Relaxed structures from a DFT study of the 180° domain wall on (10-10) in wurtzite Ga0.935Sc0.065N

They can include metastable forms and reference structures, such as a clean host or a free molecule. Learned potentials proposed many of the starting structures, and made any amorphous part.

The alloy with the wall at one place (Ga101N108Sc7), relaxed in r2SCAN+rVV10:
216
Lattice="10.3762 0 0 0 9.5951 0 0.0327 1.5962 25.0247" pbc="T T T"
N 2.806 8.689 0.944
N 2.879 2.323 0.971
Ga 4.859 2.321 0.969
N 8.063 2.315 0.995
Ga 10.047 2.333 1.002
Ga 4.854 5.496 0.976
N 8.079 5.501 0.983
Ga 10.058 5.484 1.007
Ga 4.837 8.701 0.966
N 8.033 8.703 0.969
Sc 10.141 8.704 0.953
N 2.885 5.509 1.073
N 5.478 0.714 1.832
N 5.475 7.098 1.849
Ga 2.264 0.722 1.858
Ga 7.427 0.708 1.853
N 0.33 0.812 1.949
N 0.3 3.905 1.902
Ga 2.248 3.91 1.891
N 5.495 3.908 1.87
Ga 7.437 3.91 1.871
Ga 2.261 7.089 1.929
Ga 7.43 7.102 1.857
N 0.33 7.007 1.956
N 2.93 0.61 3.669
Ga 4.865 0.691 3.68
N 8.053 0.717 3.712
Ga 4.857 3.928 3.72
N 8.05 3.912 3.727
Ga 10.003 3.911 3.747
N 2.921 3.979 3.704
Ga 4.846 7.096 3.701
N 8.076 7.092 3.712
Ga 10.001 0.733 3.752
N 2.897 7.114 3.762
Ga 10.022 7.078 3.76
N 5.529 8.695 4.532
Ga 7.425 2.309 4.649
Ga 7.436 5.511 4.649
N 0.264 8.707 4.648
Ga 2.225 8.691 4.648
Ga 7.461 8.699 4.615
N 0.213 2.32 4.683
Sc 2.287 2.291 4.67
N 5.447 2.303 4.651
N 0.293 5.493 4.677
Ga 2.252 5.521 4.652
N 5.485 5.515 4.652
Ga 4.86 2.328 6.539
N 8.057 2.316 6.497
Ga 10.005 2.32 6.523
N 2.883 5.507 6.497
Ga 4.841 5.489 6.502
N 8.083 5.502 6.488
Ga 10.032 5.498 6.511
N 2.805 8.716 6.506
Sc 4.884 8.706 6.492
N 8.045 8.706 6.493
Ga 10.021 8.708 6.504
N 2.919 2.307 6.629
N 0.269 0.715 7.433
Ga 7.456 0.728 7.439
N 0.294 3.91 7.436
Ga 2.25 3.924 7.449
N 5.488 3.92 7.428
Ga 7.435 3.916 7.413
N 0.272 7.104 7.424
Ga 2.226 7.099 7.415
Ga 7.456 7.083 7.429
Ga 2.227 0.707 7.47
N 5.521 0.79 7.49
N 5.517 7.014 7.474
N 8.078 3.913 9.248
N 2.888 7.094 9.245
N 2.884 0.703 9.302
Ga 4.844 0.729 9.3
N 8.087 0.711 9.277
Ga 10.036 0.711 9.283
N 2.893 3.934 9.272
Ga 4.845 3.916 9.271
Ga 10.032 3.914 9.273
Ga 4.846 7.084 9.285
N 8.084 7.106 9.268
Ga 10.033 7.105 9.273
N 0.296 2.317 10.189
Ga 2.254 2.338 10.173
N 5.488 2.326 10.197
Ga 7.437 2.32 10.167
N 0.3 5.509 10.188
Ga 2.254 5.515 10.194
N 5.483 5.499 10.21
Ga 7.436 5.504 10.17
N 0.295 8.702 10.191
Ga 2.253 8.676 10.175
N 5.489 8.701 10.178
Ga 7.44 8.705 10.178
Ga 4.866 2.346 12.033
N 8.06 2.329 12.002
Ga 10.014 2.319 12.028
N 2.927 2.41 11.982
N 2.893 5.51 12.035
Ga 4.846 5.504 12.046
N 8.086 5.498 11.994
Ga 10.036 5.508 12.028
N 2.933 8.607 11.979
Ga 4.872 8.677 12.023
N 8.055 8.704 12.03
Ga 10.013 8.702 12.032
Ga 2.244 3.933 12.941
Ga 7.446 3.923 12.934
N 0.303 7.107 12.941
Ga 2.253 7.086 12.941
Ga 7.441 7.075 12.917
N 0.232 10.308 12.941
Sc 2.3 10.305 12.946
Ga 7.426 10.332 12.921
N 0.291 3.911 12.953
N 5.498 3.922 12.97
N 5.492 7.095 12.965
N 5.447 10.307 12.955
N 8.127 6.992 14.718
N 8.094 10.418 14.738
N 2.902 3.914 14.788
Ga 4.846 3.917 14.809
N 8.099 3.926 14.771
Ga 10.041 3.911 14.809
N 2.888 7.108 14.796
Ga 4.841 7.101 14.815
Ga 10.057 7.076 14.788
Ga 4.853 10.303 14.84
Ga 10.03 10.342 14.799
N 2.919 10.301 14.916
N 0.307 2.322 15.698
Ga 2.291 2.328 15.71
N 5.46 2.32 15.688
Ga 7.44 2.366 15.653
N 0.305 5.5 15.694
Ga 2.28 5.505 15.688
N 5.475 5.507 15.707
Ga 7.462 5.486 15.683
N 0.235 8.707 15.702
Ga 2.27 8.692 15.721
N 5.437 8.694 15.714
Sc 7.536 8.685 15.695
Ga 0.383 2.32 17.649
N 2.366 2.325 17.645
Ga 5.532 2.335 17.637
N 7.502 2.408 17.584
Ga 0.363 5.506 17.642
N 2.346 5.507 17.638
N 7.53 5.514 17.645
Ga 5.55 5.509 17.658
N 7.5 8.625 17.73
Ga 0.364 8.698 17.664
N 2.345 8.691 17.658
Ga 5.533 8.683 17.66
Ga 2.979 3.916 18.523
Ga 8.161 3.934 18.525
N 10.109 3.913 18.532
Ga 2.97 7.094 18.533
N 10.11 7.093 18.543
Ga 2.982 10.31 18.509
N 4.95 10.31 18.548
N 10.189 10.313 18.542
N 4.92 3.918 18.552
N 4.912 7.096 18.557
Ga 8.163 7.067 18.58
Sc 8.125 10.338 18.59
Ga 0.384 3.913 20.375
N 2.334 3.899 20.357
Ga 5.574 3.904 20.397
N 7.528 3.899 20.392
Ga 0.385 7.091 20.386
N 2.338 7.095 20.386
Ga 5.568 7.098 20.403
N 7.52 7.086 20.426
Ga 0.408 10.307 20.394
N 2.358 10.317 20.359
Ga 5.549 10.306 20.434
N 7.482 10.311 20.551
Ga 2.975 2.316 21.288
N 4.922 2.319 21.32
N 10.122 2.322 21.281
Ga 2.98 5.479 21.275
N 4.936 5.499 21.311
Ga 8.163 5.491 21.317
N 10.112 5.499 21.299
Ga 2.981 8.717 21.262
N 4.93 8.692 21.317
Ga 8.154 8.687 21.34
N 10.107 8.691 21.261
Ga 8.166 2.324 21.354
Ga 0.386 2.325 23.124
N 2.329 2.312 23.137
N 2.3 5.395 23.081
Ga 0.371 5.467 23.145
Ga 0.368 8.718 23.094
N 2.296 8.802 23.062
Ga 5.57 2.309 23.171
N 7.513 2.323 23.192
Ga 5.583 5.502 23.165
N 7.537 5.499 23.17
Ga 5.579 8.696 23.173
N 7.53 8.684 23.19
N 10.111 10.311 23.924
Ga 2.966 3.883 24.033
N 4.948 3.908 24.047
Ga 2.954 10.319 24.008
N 4.935 10.3 24.043
Ga 8.144 10.304 24.045
Ga 8.147 3.907 24.075
N 10.127 3.893 24.064
Sc 2.869 7.104 24.054
N 4.978 7.096 24.057
Ga 8.17 7.093 24.065
N 10.199 7.104 24.058
